Relaxed structures from a DFT study of C on Si's site next to interstitial O in Si (Fd-3m)

They can include metastable forms, forms that only their symmetry keeps from distorting, and reference structures, such as a clean host or a free molecule. Many lattices were held, and may come from another functional. Learned potentials proposed many of the starting structures, and made any amorphous part.

A supercell with the defect (1 C, 1 O and 63 Si atoms), relaxed in r2SCAN:
65
Lattice="10.8884 0 0 0 0 10.8885 0 -10.8885 0" pbc="T T T"
Si 3.812 -2.002 0.27
Si 5.948 -10.434 0.463
Si 0.569 -10.107 0.713
Si 3.404 -7.504 0.682
Si 8.791 -7.485 0.67
Si 6.167 -4.801 0.65
Si 0.74 -4.726 0.663
Si 8.848 -2.057 0.68
O 2.913 -1.002 1.155
Si 4.844 -3.383 1.934
Si 4.738 -8.948 1.969
Si 2.054 -6.12 2.031
Si 7.481 -6.133 2.042
Si 10.224 -3.401 2.033
Si 7.434 -0.688 1.967
Si 10.137 -8.767 2.067
Si 1.843 -0.427 2.236
Si 3.42 -4.725 3.345
Si 8.802 -10.203 3.377
Si 6.106 -7.538 3.352
Si 0.669 -7.446 3.414
Si 8.843 -4.756 3.394
Si 0.635 -2.035 3.447
Si 6.118 -2.03 3.38
Si 3.368 -10.112 3.512
Si 4.765 -6.128 4.741
Si 2.051 -3.399 4.748
Si 2.015 -8.771 4.834
Si 7.472 -8.843 4.757
Si 10.199 -6.098 4.771
Si 7.483 -3.384 4.751
Si 4.747 -0.679 4.758
Si 10.171 -0.664 4.8
Si 6.123 -10.214 6.121
Si 8.853 -7.49 6.12
Si 0.69 -4.757 6.127
Si 6.137 -4.749 6.123
Si 3.405 -2.056 6.125
Si 0.706 -10.206 6.171
Si 3.413 -7.488 6.179
Si 8.814 -2.04 6.156
Si 4.769 -8.914 7.542
Si 10.215 -8.846 7.5
Si 2.041 -6.135 7.489
Si 7.496 -6.124 7.477
Si 4.784 -3.363 7.513
Si 10.221 -3.385 7.486
Si 2.118 -0.69 7.54
Si 7.458 -0.671 7.513
Si 8.852 -10.217 8.849
Si 6.141 -7.508 8.833
Si 3.433 -4.805 8.804
Si 8.849 -4.748 8.834
Si 0.731 -7.538 8.865
Si 0.704 -2.033 8.853
Si 3.621 -10.433 9.026
Si 6.019 -1.881 8.952
Si 2.151 -3.386 10.126
C 4.877 -0.744 10.096
Si 2.116 -8.945 10.235
Si 7.431 -8.915 10.204
Si 4.778 -6.154 10.194
Si 10.231 -6.127 10.206
Si 7.459 -3.361 10.187
Si 10.214 -0.681 10.225

A supercell with the defect (1 C, 1 O and 63 Si atoms), relaxed in HSE06:
65
Lattice="10.8884 0 0 0 0 10.8885 0 -10.8885 0" pbc="T T T"
Si 3.811 -2.001 0.27
Si 5.946 -10.435 0.461
Si 6.169 -4.802 0.65
Si 0.571 -10.107 0.713
Si 3.405 -7.503 0.681
Si 8.791 -7.486 0.669
Si 0.741 -4.725 0.662
Si 8.848 -2.056 0.68
O 2.895 -1.026 1.16
Si 4.848 -3.382 1.931
Si 4.739 -8.947 1.967
Si 2.055 -6.118 2.03
Si 7.482 -6.133 2.042
Si 10.225 -3.399 2.033
Si 7.434 -0.687 1.965
Si 10.138 -8.767 2.066
Si 1.84 -0.428 2.238
Si 3.421 -4.723 3.343
Si 8.801 -10.202 3.377
Si 6.105 -7.537 3.352
Si 0.67 -7.447 3.413
Si 8.845 -4.757 3.393
Si 6.121 -2.031 3.38
Si 3.37 -10.113 3.509
Si 0.63 -2.032 3.454
Si 4.764 -6.126 4.74
Si 2.051 -3.397 4.748
Si 2.017 -8.772 4.832
Si 7.472 -8.842 4.757
Si 10.201 -6.099 4.77
Si 7.484 -3.385 4.75
Si 4.749 -0.679 4.758
Si 10.167 -0.662 4.805
Si 6.123 -10.214 6.121
Si 8.853 -7.49 6.12
Si 0.69 -4.757 6.126
Si 6.137 -4.748 6.123
Si 3.406 -2.056 6.125
Si 0.707 -10.206 6.172
Si 3.414 -7.489 6.179
Si 8.811 -2.041 6.16
Si 4.77 -8.915 7.542
Si 10.216 -8.845 7.5
Si 2.041 -6.136 7.487
Si 7.497 -6.122 7.476
Si 4.784 -3.361 7.514
Si 10.221 -3.385 7.486
Si 2.12 -0.689 7.541
Si 7.455 -0.671 7.517
Si 8.852 -10.217 8.85
Si 6.142 -7.508 8.832
Si 3.434 -4.807 8.801
Si 8.848 -4.747 8.834
Si 0.731 -7.537 8.866
Si 0.705 -2.034 8.852
Si 3.623 -10.434 9.029
Si 6.013 -1.877 8.959
Si 2.155 -3.388 10.122
C 4.873 -0.737 10.1
Si 2.117 -8.944 10.234
Si 7.432 -8.916 10.203
Si 4.78 -6.154 10.193
Si 10.231 -6.126 10.206
Si 7.458 -3.359 10.188
Si 10.216 -0.681 10.224

A supercell with the defect (1 C, 1 O and 63 Si atoms), relaxed in PBEsol:
65
Lattice="10.8884 0 0 0 0 10.8885 0 -10.8885 0" pbc="T T T"
Si 3.819 -1.996 0.263
Si 5.942 -10.442 0.454
Si 6.167 -4.803 0.648
Si 0.566 -10.103 0.71
Si 3.405 -7.505 0.682
Si 8.786 -7.483 0.669
Si 0.741 -4.726 0.66
Si 8.847 -2.059 0.681
O 2.922 -0.976 1.153
Si 4.844 -3.378 1.93
Si 4.741 -8.955 1.963
Si 2.054 -6.12 2.03
Si 7.478 -6.133 2.046
Si 10.224 -3.405 2.032
Si 7.431 -0.686 1.961
Si 10.134 -8.761 2.069
Si 1.834 -0.42 2.246
Si 6.103 -7.543 3.349
Si 3.423 -4.725 3.342
Si 8.801 -10.205 3.374
Si 0.669 -7.443 3.415
Si 8.841 -4.756 3.395
Si 6.117 -2.027 3.38
Si 3.371 -10.106 3.516
Si 0.633 -2.04 3.45
Si 4.765 -6.13 4.739
Si 2.052 -3.403 4.749
Si 7.481 -3.383 4.75
Si 2.012 -8.765 4.837
Si 7.472 -8.845 4.756
Si 10.197 -6.097 4.773
Si 4.746 -0.681 4.759
Si 10.169 -0.663 4.8
Si 6.122 -10.215 6.12
Si 8.854 -7.493 6.12
Si 0.689 -4.756 6.129
Si 6.137 -4.75 6.122
Si 3.405 -2.06 6.127
Si 0.709 -10.21 6.171
Si 3.413 -7.485 6.184
Si 8.812 -2.04 6.157
Si 4.765 -8.917 7.544
Si 10.217 -8.849 7.5
Si 2.036 -6.135 7.493
Si 7.498 -6.124 7.475
Si 4.787 -3.363 7.516
Si 10.221 -3.382 7.487
Si 2.124 -0.688 7.543
Si 7.456 -0.672 7.514
Si 6.142 -7.51 8.831
Si 3.434 -4.806 8.804
Si 8.849 -4.748 8.833
Si 8.852 -10.219 8.851
Si 0.734 -7.545 8.869
Si 0.704 -2.03 8.854
Si 3.63 -10.44 9.031
Si 6.016 -1.879 8.954
Si 2.154 -3.381 10.127
C 4.881 -0.737 10.09
Si 2.123 -8.952 10.233
Si 7.429 -8.919 10.207
Si 4.779 -6.157 10.194
Si 10.232 -6.129 10.205
Si 7.457 -3.36 10.185
Si 10.213 -0.683 10.226

A supercell with the defect (1 C, 1 O and 63 Si atoms), relaxed in RPBE:
65
Lattice="10.8884 0 0 0 0 10.8885 0 -10.8885 0" pbc="T T T"
Si 3.818 -2.01 0.264
Si 5.948 -10.432 0.461
Si 6.171 -4.805 0.648
Si 0.566 -10.103 0.711
Si 3.405 -7.504 0.681
Si 8.79 -7.483 0.668
Si 0.741 -4.725 0.66
Si 8.847 -2.057 0.681
O 2.91 -1.003 1.161
Si 4.848 -3.385 1.931
Si 4.74 -8.95 1.967
Si 2.054 -6.119 2.029
Si 7.48 -6.135 2.045
Si 10.225 -3.403 2.032
Si 7.433 -0.684 1.964
Si 10.135 -8.763 2.069
Si 1.829 -0.421 2.251
Si 3.423 -4.724 3.342
Si 8.801 -10.204 3.377
Si 6.103 -7.54 3.351
Si 0.669 -7.443 3.413
Si 8.843 -4.756 3.393
Si 6.118 -2.028 3.379
Si 3.371 -10.107 3.516
Si 0.628 -2.037 3.456
Si 4.764 -6.128 4.739
Si 2.053 -3.401 4.748
Si 7.482 -3.384 4.749
Si 2.012 -8.766 4.836
Si 7.471 -8.843 4.757
Si 10.199 -6.097 4.772
Si 4.747 -0.68 4.758
Si 10.166 -0.662 4.804
Si 6.122 -10.215 6.12
Si 8.853 -7.491 6.12
Si 0.691 -4.756 6.127
Si 6.136 -4.75 6.122
Si 3.406 -2.057 6.126
Si 0.707 -10.208 6.171
Si 3.415 -7.486 6.18
Si 8.811 -2.041 6.158
Si 4.766 -8.915 7.541
Si 10.215 -8.847 7.501
Si 2.038 -6.136 7.49
Si 7.496 -6.123 7.476
Si 4.787 -3.363 7.514
Si 10.222 -3.384 7.486
Si 2.12 -0.686 7.54
Si 7.457 -0.672 7.514
Si 6.142 -7.509 8.831
Si 3.435 -4.808 8.801
Si 8.85 -4.748 8.834
Si 8.852 -10.218 8.851
Si 0.732 -7.541 8.868
Si 0.704 -2.031 8.853
Si 3.623 -10.432 9.026
Si 6.021 -1.883 8.951
Si 2.152 -3.388 10.123
C 4.881 -0.737 10.092
Si 2.118 -8.948 10.232
Si 7.431 -8.915 10.207
Si 4.779 -6.156 10.194
Si 10.232 -6.128 10.206
Si 7.46 -3.361 10.185
Si 10.215 -0.682 10.225
